Relaxed structures from a DFT study of the ligand transfer F* + Hhfac → hfac* + HF, which hands hfac to a top Ga atom (originally bonded to 3 F and 2 O) on fluorinated β-Ga2O3(010), with 11.6 F per nm²

They can include metastable forms and reference structures, such as a clean host or a free molecule. Learned potentials proposed many of the starting structures, and made any amorphous part.

A slab (C5F38Ga48H2O58), relaxed in r2SCAN+rVV10 with the first 48 atoms held:
151
Lattice="11.595 0 0 -2.9132 11.8541 0 0 0 30" pbc="T T F"
F 0.421 1.846 6.002
F 6.207 1.847 6.006
F 2.45 10.017 6.001
F 8.243 10.016 6
F 1.438 5.93 6.186
F 7.235 5.929 6.186
F 4.337 5.929 6.371
F 10.134 5.93 6.371
Ga 0.072 5.023 7.224
Ga 5.868 5.022 7.224
Ga 2.802 6.839 7.224
Ga 8.6 6.838 7.224
F 1.545 0.019 7.572
F 7.342 0.02 7.572
Ga 1.18 1.976 7.566
Ga 6.975 1.976 7.567
O 1.456 3.825 7.609
F 4.438 3.794 7.647
O 7.253 3.825 7.608
F 10.237 3.793 7.646
O 1.418 8.035 7.608
O 7.216 8.034 7.609
F -1.565 8.067 7.646
F 4.232 8.066 7.645
Ga 1.692 9.885 7.566
Ga 7.489 9.884 7.566
F 1.327 11.842 7.574
F 7.126 11.844 7.573
O 0.003 5.939 8.832
O 2.871 5.923 8.832
O 5.801 5.938 8.832
O 8.669 5.922 8.832
O 2.711 2.022 8.922
O 8.508 2.022 8.923
Ga 2.882 4.02 8.894
Ga 8.68 4.019 8.893
Ga -0.009 7.841 8.893
Ga 5.79 7.84 8.894
O 0.161 9.838 8.921
O 5.959 9.839 8.92
Ga 4.268 1.071 9.055
Ga 10.066 1.071 9.054
O 0.104 1.823 9.086
O 5.9 1.823 9.087
O 2.77 10.037 9.085
O 8.567 10.038 9.085
Ga -1.396 10.79 9.053
Ga 4.402 10.79 9.053
Ga -0.032 4.849 10.318
Ga 5.764 4.845 10.318
Ga 2.905 7.017 10.315
Ga 8.712 7.012 10.319
O 4.158 3.971 10.377
O 9.959 3.967 10.375
O -1.282 7.898 10.374
O 4.514 7.893 10.374
O 1.54 3.849 10.47
O 7.335 3.844 10.469
O 1.338 8.024 10.469
O 7.134 8.005 10.467
O 4.265 0.079 10.614
O 10.065 0.057 10.586
Ga 1.345 1.858 10.564
Ga 7.13 1.851 10.565
Ga 1.528 10.022 10.568
Ga 7.33 10 10.558
O -1.397 11.802 10.585
O 4.414 11.796 10.585
Ga 2.986 4.079 11.891
Ga 8.781 4.069 11.883
O 0.055 5.882 11.852
O 5.862 5.861 11.862
O 2.808 5.995 11.853
O 8.608 5.981 11.856
Ga -0.102 7.804 11.892
Ga 5.691 7.775 11.886
O 2.792 2.086 11.992
O 8.591 2.086 11.982
O 0.085 9.796 11.987
O 5.885 9.764 11.98
Ga 10.162 1.081 12.124
O 5.968 1.948 12.084
O 0.169 1.969 12.082
O 2.691 9.924 12.09
O 8.504 9.88 12.073
Ga -1.494 10.777 12.123
Ga 4.314 10.77 12.123
Ga 4.359 1.068 12.201
O 4.197 4.133 13.398
O 10.009 4.128 13.393
Ga 0.045 4.884 13.383
Ga 5.838 4.853 13.395
Ga 2.81 7.036 13.368
Ga 8.618 6.999 13.382
O -1.348 7.744 13.363
O 4.467 7.726 13.368
O 1.59 3.926 13.512
O 7.402 3.91 13.518
O 7.059 7.934 13.528
O 1.242 7.957 13.508
O 1.449 0.008 13.612
Ga 1.454 1.908 13.559
Ga 7.242 1.881 13.562
Ga 7.228 9.936 13.552
Ga 1.434 9.988 13.597
O 4.39 11.842 13.613
O 7.229 11.836 13.605
O 4.334 0.036 13.744
O 2.856 2.138 14.835
F 5.735 2.129 14.769
O 8.699 2.107 14.828
F -0.111 2.156 14.826
Ga 8.865 3.963 14.846
F 2.746 5.969 14.845
O -0.005 9.739 14.843
F 3.005 9.651 14.757
F 8.779 9.703 14.804
Ga 3.05 3.99 14.87
F 0.064 5.925 14.892
F 5.904 5.909 14.895
F 8.606 5.928 14.875
Ga -0.268 7.901 14.877
Ga 5.543 7.881 14.885
O 5.82 9.727 14.853
Ga 10.074 0.893 15.21
Ga -1.392 10.939 15.215
Ga 4.445 10.918 15.224
Ga 4.253 0.991 15.407
F 3.033 11.738 16.093
F 8.669 11.849 16.072
F -0.115 11.816 16.28
F 5.852 11.848 16.259
F 3.517 4.28 16.539
F -1.003 7.737 16.455
F 4.869 7.719 16.487
F 9.112 4.109 16.614
O 4.643 1.784 17.127
H 7.839 3.557 17.318
F 1.884 2.232 17.539
O 6.936 3.154 17.484
C 4.208 2.471 18.069
F 7.167 5.877 18.273
C 6.269 3.725 18.441
C 2.753 2.244 18.545
C 4.996 3.386 18.802
C 6.99 4.875 19.142
F 2.705 1.048 19.155
F 2.364 3.173 19.423
H 4.537 3.932 19.609
F 8.2 4.465 19.554
F 6.319 5.334 20.195

A slab (C5F38Ga48H2O58), relaxed in r2SCAN+rVV10 with the first 48 atoms held:
151
Lattice="11.595 0 0 -2.9132 11.8541 0 0 0 30" pbc="T T F"
F 0.421 1.846 6.002
F 6.207 1.847 6.006
F 2.45 10.017 6.001
F 8.243 10.016 6
F 1.438 5.93 6.186
F 7.235 5.929 6.186
F 4.337 5.929 6.371
F 10.134 5.93 6.371
Ga 0.072 5.023 7.224
Ga 5.868 5.022 7.224
Ga 2.802 6.839 7.224
Ga 8.6 6.838 7.224
F 1.545 0.019 7.572
F 7.342 0.02 7.572
Ga 1.18 1.976 7.566
Ga 6.975 1.976 7.567
O 1.456 3.825 7.609
F 4.438 3.794 7.647
O 7.253 3.825 7.608
F 10.237 3.793 7.646
O 1.418 8.035 7.608
O 7.216 8.034 7.609
F -1.565 8.067 7.646
F 4.232 8.066 7.645
Ga 1.692 9.885 7.566
Ga 7.489 9.884 7.566
F 1.327 11.842 7.574
F 7.126 11.844 7.573
O 0.003 5.939 8.832
O 2.871 5.923 8.832
O 5.801 5.938 8.832
O 8.669 5.922 8.832
O 2.711 2.022 8.922
O 8.508 2.022 8.923
Ga 2.882 4.02 8.894
Ga 8.68 4.019 8.893
Ga -0.009 7.841 8.893
Ga 5.79 7.84 8.894
O 0.161 9.838 8.921
O 5.959 9.839 8.92
Ga 4.268 1.071 9.055
Ga 10.066 1.071 9.054
O 0.104 1.823 9.086
O 5.9 1.823 9.087
O 2.77 10.037 9.085
O 8.567 10.038 9.085
Ga -1.396 10.79 9.053
Ga 4.402 10.79 9.053
Ga 5.765 4.842 10.313
Ga -0.035 4.852 10.322
Ga 2.906 7.018 10.316
Ga 8.713 7.01 10.322
O 4.158 3.968 10.372
O 9.957 3.969 10.376
O -1.281 7.897 10.375
O 4.513 7.894 10.373
O 1.539 3.849 10.469
O 7.335 3.842 10.469
O 1.339 8.025 10.472
O 7.135 8.005 10.464
O 4.264 0.08 10.616
O 10.067 0.056 10.585
Ga 1.342 1.858 10.564
Ga 7.133 1.851 10.564
Ga 1.528 10.022 10.57
Ga 7.33 9.999 10.557
O -1.394 11.803 10.583
O 4.413 11.795 10.583
Ga 2.983 4.08 11.88
Ga 8.784 4.066 11.892
O 0.059 5.884 11.855
O 5.862 5.861 11.854
O 2.809 5.996 11.856
O 8.609 5.979 11.858
Ga -0.104 7.806 11.896
Ga 5.694 7.774 11.884
O 2.791 2.086 12.001
O 8.592 2.081 11.975
O 0.086 9.796 11.993
O 5.888 9.762 11.979
Ga 10.161 1.077 12.126
O 5.969 1.945 12.087
O 0.167 1.969 12.08
O 2.688 9.933 12.095
O 8.509 9.88 12.069
Ga -1.492 10.781 12.122
Ga 4.317 10.768 12.119
Ga 4.36 1.069 12.201
O 4.21 4.12 13.373
O 10.009 4.123 13.392
Ga 5.855 4.841 13.376
Ga 0.038 4.886 13.389
Ga 2.81 7.035 13.373
Ga 8.622 6.983 13.393
O -1.347 7.742 13.369
O 4.462 7.736 13.364
O 1.592 3.932 13.508
O 7.413 3.903 13.52
O 7.061 7.926 13.519
O 1.248 7.963 13.52
Ga 7.239 9.931 13.547
O 1.456 0.014 13.609
Ga 1.446 1.914 13.562
Ga 7.246 1.879 13.559
Ga 1.439 9.994 13.607
O 4.395 11.836 13.607
O 7.234 11.833 13.607
O 4.334 0.05 13.758
F 5.732 2.146 14.785
O 8.685 2.087 14.819
F -0.11 2.153 14.817
Ga 3.069 3.998 14.839
F 3.008 9.67 14.768
F 8.785 9.697 14.798
O 2.833 2.163 14.872
Ga 8.894 3.946 14.88
F 0.08 5.936 14.891
F 2.755 5.948 14.854
F 5.88 5.905 14.872
F 8.585 5.921 14.884
Ga -0.268 7.908 14.884
Ga 5.548 7.871 14.876
O 5.843 9.714 14.855
O 0.001 9.751 14.855
Ga 10.073 0.898 15.213
Ga -1.401 10.941 15.211
Ga 4.482 10.909 15.215
Ga 4.23 1.007 15.408
F 3.113 11.767 16.093
F 8.666 11.845 16.068
F 2.755 0.012 16.268
F 5.875 11.834 16.269
F 3.731 4.263 16.473
F 4.828 7.71 16.459
F -0.999 7.751 16.462
F 9.365 4.057 16.561
H 5.144 4.108 17.006
O 4.651 1.821 17.127
O 6.029 4.421 17.373
C 5.39 1.544 18.104
F 1.531 11.201 18.185
C 6.57 3.712 18.297
F 8.03 5.581 18.442
C 6.288 2.429 18.713
C 5.308 0.153 18.78
F 3.598 11.419 18.811
C 7.638 4.495 19.079
F 8.693 3.73 19.361
H 6.854 2.059 19.557
F 4.91 0.331 20.053
F 7.078 4.868 20.25

A slab (C5F38Ga48H2O58), relaxed in r2SCAN+rVV10 with the first 48 atoms held:
151
Lattice="11.595 0 0 -2.9132 11.8541 0 0 0 30" pbc="T T F"
F 0.421 1.846 6.002
F 6.207 1.847 6.006
F 2.45 10.017 6.001
F 8.243 10.016 6
F 1.438 5.93 6.186
F 7.235 5.929 6.186
F 4.337 5.929 6.371
F 10.134 5.93 6.371
Ga 0.072 5.023 7.224
Ga 5.868 5.022 7.224
Ga 2.802 6.839 7.224
Ga 8.6 6.838 7.224
F 1.545 0.019 7.572
F 7.342 0.02 7.572
Ga 1.18 1.976 7.566
Ga 6.975 1.976 7.567
O 1.456 3.825 7.609
F 4.438 3.794 7.647
O 7.253 3.825 7.608
F 10.237 3.793 7.646
O 1.418 8.035 7.608
O 7.216 8.034 7.609
F -1.565 8.067 7.646
F 4.232 8.066 7.645
Ga 1.692 9.885 7.566
Ga 7.489 9.884 7.566
F 1.327 11.842 7.574
F 7.126 11.844 7.573
O 0.003 5.939 8.832
O 2.871 5.923 8.832
O 5.801 5.938 8.832
O 8.669 5.922 8.832
O 2.711 2.022 8.922
O 8.508 2.022 8.923
Ga 2.882 4.02 8.894
Ga 8.68 4.019 8.893
Ga -0.009 7.841 8.893
Ga 5.79 7.84 8.894
O 0.161 9.838 8.921
O 5.959 9.839 8.92
Ga 4.268 1.071 9.055
Ga 10.066 1.071 9.054
O 0.104 1.823 9.086
O 5.9 1.823 9.087
O 2.77 10.037 9.085
O 8.567 10.038 9.085
Ga -1.396 10.79 9.053
Ga 4.402 10.79 9.053
Ga 5.76 4.84 10.313
Ga -0.034 4.85 10.323
Ga 2.907 7.012 10.319
Ga 8.716 7.012 10.318
O 4.149 3.974 10.393
O 9.953 3.973 10.385
O -1.28 7.902 10.374
O 4.513 7.893 10.372
O 7.335 3.846 10.467
O 1.537 3.853 10.469
O 1.34 8.021 10.47
O 7.134 8.002 10.464
O 4.269 0.077 10.611
O 10.063 0.055 10.584
Ga 1.347 1.862 10.559
Ga 7.133 1.855 10.559
Ga 1.532 10.02 10.569
Ga 7.333 9.999 10.558
O -1.393 11.803 10.582
O 4.413 11.797 10.583
Ga 2.97 4.082 11.918
Ga 8.777 4.076 11.901
O 5.84 5.848 11.864
O 0.045 5.884 11.857
O 2.809 6 11.865
O 8.601 5.989 11.856
Ga -0.095 7.804 11.891
Ga 5.698 7.769 11.873
O 2.791 2.088 11.98
O 8.595 2.083 11.972
O 0.095 9.794 11.989
O 5.894 9.765 11.983
Ga 10.161 1.074 12.124
O 0.165 1.963 12.075
O 5.967 1.959 12.075
O 2.698 9.918 12.092
O 8.512 9.881 12.066
Ga -1.486 10.774 12.118
Ga 4.32 10.761 12.114
Ga 4.36 1.073 12.192
O 9.974 4.148 13.434
Ga 5.804 4.795 13.371
Ga 0.01 4.89 13.396
Ga 2.826 7.035 13.38
Ga 8.635 7.002 13.382
O -1.334 7.758 13.361
O 4.472 7.765 13.355
Ga 1.45 1.902 13.541
Ga 7.268 1.877 13.539
O 1.561 3.937 13.486
O 7.395 3.905 13.504
O 4.139 4.149 13.481
O 1.264 7.968 13.522
O 7.079 7.957 13.512
O 1.456 0.002 13.606
Ga 7.246 9.939 13.554
Ga 1.444 9.988 13.598
O 4.404 11.835 13.6
O 7.232 11.829 13.609
O 4.354 0.035 13.73
F 5.771 2.144 14.738
O 2.867 2.127 14.783
O 8.719 2.096 14.798
F -0.098 2.151 14.81
F 5.987 5.938 14.802
Ga 5.582 7.881 14.836
F 3.021 9.68 14.802
F 8.794 9.714 14.802
Ga 2.902 3.989 14.936
Ga 8.807 3.967 14.899
F 0.119 5.955 14.887
F 2.902 6.025 14.894
F 8.634 5.969 14.881
Ga -0.261 7.911 14.883
O 5.83 9.713 14.9
O 0.015 9.752 14.859
Ga 10.088 0.903 15.209
Ga 4.459 10.941 15.218
Ga -1.373 10.955 15.22
Ga 4.256 1.018 15.371
F 11.592 -0.001 16.072
F 3.046 11.824 16.074
F 2.817 0.009 16.276
F 5.851 11.852 16.258
F -1.02 7.76 16.449
F 4.954 7.496 16.466
F 8.78 4.118 16.642
F 2.359 4.209 16.576
H 5.041 5.934 16.861
O 4.548 2.139 16.956
O 5.047 4.946 17.035
F 7.329 6.404 17.568
C 5.315 2.168 17.94
C 5.897 4.575 17.939
C 6.018 3.293 18.41
F 1.771 11.775 18.42
C 6.756 5.692 18.54
F 6.78 0.44 18.677
C 5.52 0.884 18.782
H 6.718 3.136 19.216
F 5.957 6.516 19.241
F 7.697 5.227 19.351
F 5.297 1.169 20.076

A slab (C5F37Ga48HO58), relaxed in r2SCAN+rVV10 with the first 48 atoms held:
149
Lattice="11.595 0 0 -2.9132 11.8541 0 0 0 30" pbc="T T F"
F 0.421 1.846 6.002
F 6.207 1.847 6.006
F 2.45 10.017 6.001
F 8.243 10.016 6
F 1.438 5.93 6.186
F 7.235 5.929 6.186
F 4.337 5.929 6.371
F 10.134 5.93 6.371
Ga 0.072 5.023 7.224
Ga 5.868 5.022 7.224
Ga 2.802 6.839 7.224
Ga 8.6 6.838 7.224
F 1.545 0.019 7.572
F 7.342 0.02 7.572
Ga 1.18 1.976 7.566
Ga 6.975 1.976 7.567
O 1.456 3.825 7.609
F 4.438 3.794 7.647
O 7.253 3.825 7.608
F 10.237 3.793 7.646
O 1.418 8.035 7.608
O 7.216 8.034 7.609
F -1.565 8.067 7.646
F 4.232 8.066 7.645
Ga 1.692 9.885 7.566
Ga 7.489 9.884 7.566
F 1.327 11.842 7.574
F 7.126 11.844 7.573
O 0.003 5.939 8.832
O 2.871 5.923 8.832
O 5.801 5.938 8.832
O 8.669 5.922 8.832
O 2.711 2.022 8.922
O 8.508 2.022 8.923
Ga 2.882 4.02 8.894
Ga 8.68 4.019 8.893
Ga -0.009 7.841 8.893
Ga 5.79 7.84 8.894
O 0.161 9.838 8.921
O 5.959 9.839 8.92
Ga 4.268 1.071 9.055
Ga 10.066 1.071 9.054
O 0.104 1.823 9.086
O 5.9 1.823 9.087
O 2.77 10.037 9.085
O 8.567 10.038 9.085
Ga -1.396 10.79 9.053
Ga 4.402 10.79 9.053
Ga -0.034 4.846 10.316
Ga 5.764 4.85 10.323
Ga 2.907 7.013 10.319
Ga 8.714 7.013 10.32
O 4.158 3.972 10.383
O 9.954 3.972 10.373
O -1.283 7.904 10.374
O 4.516 7.887 10.376
O 7.334 3.848 10.466
O 1.541 3.85 10.468
O 1.342 8.023 10.471
O 7.132 8.003 10.467
O 4.265 0.076 10.611
O 10.064 0.056 10.585
Ga 1.348 1.858 10.556
Ga 7.132 1.853 10.563
Ga 1.533 10.018 10.569
Ga 7.329 9.998 10.559
O -1.393 11.8 10.584
O 4.411 11.797 10.585
O 0.064 5.892 11.84
Ga 2.987 4.077 11.897
Ga 8.772 4.077 11.886
O 5.847 5.851 11.88
O 2.817 5.992 11.864
O 8.603 5.991 11.859
Ga -0.103 7.805 11.892
Ga 5.696 7.771 11.888
O 2.793 2.088 11.985
O 8.59 2.085 11.975
O 0.089 9.788 11.992
O 5.89 9.766 11.981
Ga 10.157 1.078 12.124
O 0.167 1.96 12.068
O 5.966 1.962 12.079
O 2.694 9.93 12.094
O 8.504 9.878 12.074
Ga -1.492 10.769 12.117
Ga 4.319 10.772 12.125
Ga 4.364 1.073 12.187
O 4.185 4.116 13.447
O 10.015 4.124 13.358
Ga 5.839 4.83 13.41
Ga 0.031 4.901 13.374
Ga 2.826 7.032 13.377
Ga 8.62 6.987 13.402
O -1.339 7.727 13.375
O 4.466 7.759 13.362
Ga 1.437 1.893 13.535
O 1.576 3.935 13.485
O 7.419 3.915 13.52
O 7.063 7.935 13.536
O 1.265 7.961 13.526
O 7.302 0.001 13.607
Ga 7.256 1.9 13.553
Ga 7.232 9.942 13.556
Ga 1.442 9.991 13.6
O 7.23 11.844 13.613
O -1.46 11.853 13.603
O 4.34 0.045 13.731
O 2.831 2.129 14.82
O 8.688 2.106 14.832
F -0.1 2.152 14.802
F 5.746 2.166 14.759
O 0.006 9.748 14.848
F 3.006 9.69 14.786
F 8.786 9.709 14.807
Ga 8.946 3.95 14.877
Ga 2.956 3.97 14.863
F 0.136 5.945 14.875
F 2.883 5.948 14.861
F 5.882 5.913 14.895
F 8.584 5.91 14.889
Ga -0.252 7.905 14.884
Ga 5.543 7.892 14.88
O 5.822 9.737 14.856
Ga 10.073 0.91 15.221
Ga -1.388 10.945 15.213
Ga 4.452 10.944 15.223
Ga 4.288 1.01 15.371
F 11.585 0.008 16.073
F 3.037 11.817 16.078
F 2.785 0 16.272
F 5.85 11.85 16.266
F 9.716 4.09 16.44
F -0.987 7.749 16.46
F 4.825 7.717 16.464
O 2.497 4.297 16.649
O 4.407 2.048 16.988
F 0.529 5.528 17.727
C 2.172 3.807 17.765
C 3.762 1.939 18.071
F 1.597 11.564 18.414
C 2.72 2.752 18.488
C 0.992 4.532 18.457
F 0.005 3.654 18.685
C 4.267 0.856 19.047
H 2.284 2.557 19.456
F 5.412 1.285 19.598
F 1.394 5.015 19.646
F 3.396 0.614 20.033
